Relaxed crystal structures

Ca3Zr2O7 (Cmc21), relaxed in r2SCAN:
{"group": "Cmc2_1", "cell": {"a": 19.805, "b": 5.632, "c": 5.801}, "sites": [["Ca", "4a", 0, 0.2395, 0.052], ["Ca", "8b", 0.193, 0.2425, 0.9436], ["Zr", "8b", 0.1017, 0.7493, -0.001], ["O", "4a", 0, 0.3573, 0.4595], ["O", "8b", 0.1235, 0.4476, 0.2025], ["O", "8b", 0.0792, 0.0545, 0.8053], ["O", "8b", 0.2012, 0.1491, 0.5461]]}
